Relaxed structures: amorphous Si50Al36Ca14 oxide

A learned potential made each cell by melting and quenching, and DFT then relaxed it at 0 K.

A cell of the glass, with its volume free (Al14Ca6O65Si19), relaxed in r2SCAN+rVV10:
104
Lattice="11.1945 0 0 0 11.1945 0 0 0 11.1945" pbc="T T T"
Si 2.194 4.544 0.033
O 10.787 0.178 0.177
O 10.619 2.762 0.199
Si 8.639 5.519 0.206
O 3.845 8.376 0.229
O 5.824 2.584 0.265
O 2.834 5.986 0.396
Ca 1.522 1.426 0.463
O 5.51 6.329 0.468
O 7.95 4.105 0.589
O 10.227 5.393 0.567
Al 2.098 8.852 0.79
Si 10.093 10.019 0.756
O 2.555 10.559 0.952
O 8.056 6.719 1.086
Si 10.817 4.004 1.196
Si 4.05 11.165 1.249
Al 4.464 3.011 1.271
O 1.238 4.161 1.329
O 0.176 9.258 1.506
O 3.691 1.486 1.633
Si 6.541 6.898 1.6
O 6.304 8.479 1.782
O 9.003 10.46 1.852
O 4.541 4.189 2.498
O 2.106 8.166 2.479
O 4.843 10.501 2.466
O 10.211 3.756 2.682
O 6.342 6.077 2.945
O 7.707 1.39 2.988
Si 0.631 8.7 3
Si 5.921 9.445 3.024
Si 8.414 11.155 3.198
O 10.852 7.48 3.389
Si 5.518 4.826 3.616
O 7.226 10.121 3.662
O 0.773 9.817 4.141
O 6.547 3.758 4.162
O 5.198 8.59 4.191
O 9.588 0.125 4.278
Si 10.33 3.456 4.261
Ca 3.326 7.356 4.34
Al 7.459 2.35 4.415
O 0.408 2.47 4.52
O 4.663 5.598 4.774
Al 10.992 6.64 4.852
O 9.042 2.899 5.02
O 10.729 4.858 5.057
Al 10.805 10.562 5.222
O 1.395 6.892 5.53
O 6.96 1.396 5.828
O 2.628 2.238 5.833
O 7.596 8.113 5.832
Al 5.959 8.592 5.788
Si 1.024 2.142 5.976
O 9.778 6.796 6.128
O 10.002 9.388 6.166
O 0.404 0.636 6.426
O 5.813 10.177 6.404
O 4.938 3.706 6.558
Al 4.752 5.477 6.577
Si 8.997 8.206 6.585
O 4.906 7.483 6.697
Si 6.069 0.471 6.832
Al 10.239 5.139 6.834
Si 3.851 2.6 6.865
O 4.614 1.176 7.115
O 3.028 5.561 7.067
Si 1.736 6.488 7.117
O 0.526 3.143 7.179
Ca 8.412 2.162 7.494
O 8.865 4.407 7.536
O 0.371 5.83 7.746
O 6.202 5.775 7.911
O 1.929 7.882 7.9
O 8.842 8.227 8.184
Al 0.225 0.444 8.319
O 6.793 0.595 8.293
O 3.215 2.871 8.336
Al 5.427 7.324 8.397
O 0.6 9.992 8.548
Al 7.59 4.964 8.6
Al 1.527 3.162 8.707
O 9.798 0.927 8.817
Si 1.836 9.07 8.99
O 3.229 9.856 9.116
O 5.921 8.756 9.317
Ca 7.915 9.962 9.282
O 1.128 1.559 9.354
O 7.118 3.403 9.351
O 4.159 6.714 9.424
Ca 4.951 1.69 9.467
Ca 10.42 7.496 9.578
O 8.496 5.865 9.835
O 1.338 4.437 9.879
Al 4.568 9.495 10.147
O 1.364 8.395 10.426
Al 9.864 1.421 10.539
O 9.458 9.149 10.783
O 8.175 1.549 10.895
Si 7.302 2.89 10.917
Si 4.105 6.793 11
O 4.879 11.009 11.017
O 3.312 3.383 11.176

A cell of the glass, with its volume free (Al12Ca6O62Si19), relaxed in r2SCAN+rVV10:
99
Lattice="10.9194 0 0 0 10.9194 0 0 0 10.9194" pbc="T T T"
O 9.897 9.38 0.124
O 5.73 1.626 0.239
O 6.486 6.012 0.241
O 2.186 4.076 0.486
Si 10.079 10.916 0.535
Si 1.917 10.269 0.968
O 6.498 9.23 1.098
O 0.604 0.264 1.198
O 3.107 0.412 1.194
Al 10.082 5.802 1.266
O 8.511 6.58 1.359
O 4.344 5.372 1.504
O 8.982 0.21 1.717
Si 3.123 4.263 1.728
Si 5.966 5.429 1.657
O 1.806 8.897 1.817
Al 5.818 2.17 1.859
O 4.005 2.841 1.94
O 6.587 3.897 1.852
O 9.762 4.168 1.88
Ca 8.689 8.671 2.069
O 0.312 6.643 2.319
Al 8.242 3.624 2.563
Al 5.767 9.976 2.563
O 5.164 0.734 2.773
Al 3.442 1.264 2.769
O 7.641 1.974 2.891
Si 1.048 7.995 2.911
O 2.19 4.493 3.023
O 6.406 6.221 3.004
O 4.618 8.79 3.068
Si 8.358 0.514 3.193
O 7.325 10.199 3.405
O 2.106 0.448 3.625
O 10.722 8.853 3.552
Ca 10.843 4.845 3.818
O 2.268 7.616 3.94
O 8.318 4.599 4.012
O 9.504 0.407 4.313
Si 7.403 5.909 4.26
Si 3.722 8.333 4.307
O 3.446 2.425 4.423
O 8.461 7.15 4.467
Al 2.699 4.025 4.614
O 4.05 4.996 4.95
Al 10.3 9.905 4.909
Si 2.295 10.803 5.083
O 3.386 9.654 5.178
O 1.166 4.077 5.44
O 4.513 7.471 5.402
O 6.499 5.755 5.568
O 10.736 6.398 5.623
O 5.341 1.344 5.798
Si 4.927 5.988 5.81
Si 9.378 7.293 5.849
O 0.937 10.153 5.756
Si 3.904 1.944 5.93
O 9.582 8.871 6.14
O 2.716 0.863 6.331
Al 0.645 5.184 6.682
Al 6.258 0.368 6.875
O 7.824 1.112 6.883
O 3.686 3.187 6.919
O 5.917 9.601 6.943
O 8.126 3.918 7.11
O 8.576 6.653 7.102
O 4.648 5.7 7.404
Al 1.367 9.956 7.5
O 2.099 5.21 7.644
Si 8.287 2.398 7.751
Si 3.557 4.515 7.829
O 10.373 5.013 7.946
Si 8.75 5.21 7.885
O 9.89 2.316 7.986
O 3.017 9.353 8.122
O 0.313 0.134 8.263
Al 4.803 9.711 8.254
O 0.752 8.496 8.36
O 5.231 0.559 8.532
Ca 9.439 9.308 8.823
Si 10.892 1.551 8.991
O 7.45 2.36 9.117
O 3.886 4.214 9.348
O 7.925 5.418 9.264
Si 2.09 8.469 9.327
O 1.236 2.434 9.383
O 5.296 8.698 9.648
Al 6.491 1.08 9.731
Ca 1.052 4.908 9.709
Ca 4.679 6.337 9.805
O 2.566 7.062 9.837
O 7.358 10.425 9.793
O 7.829 7.922 10.057
O 9.916 1.054 10.243
Ca 3.296 2.222 10.367
Si 6.695 9.082 10.418
O 2.033 9.715 10.37
O 9.962 6.048 10.478
Si 8.186 6.375 10.597
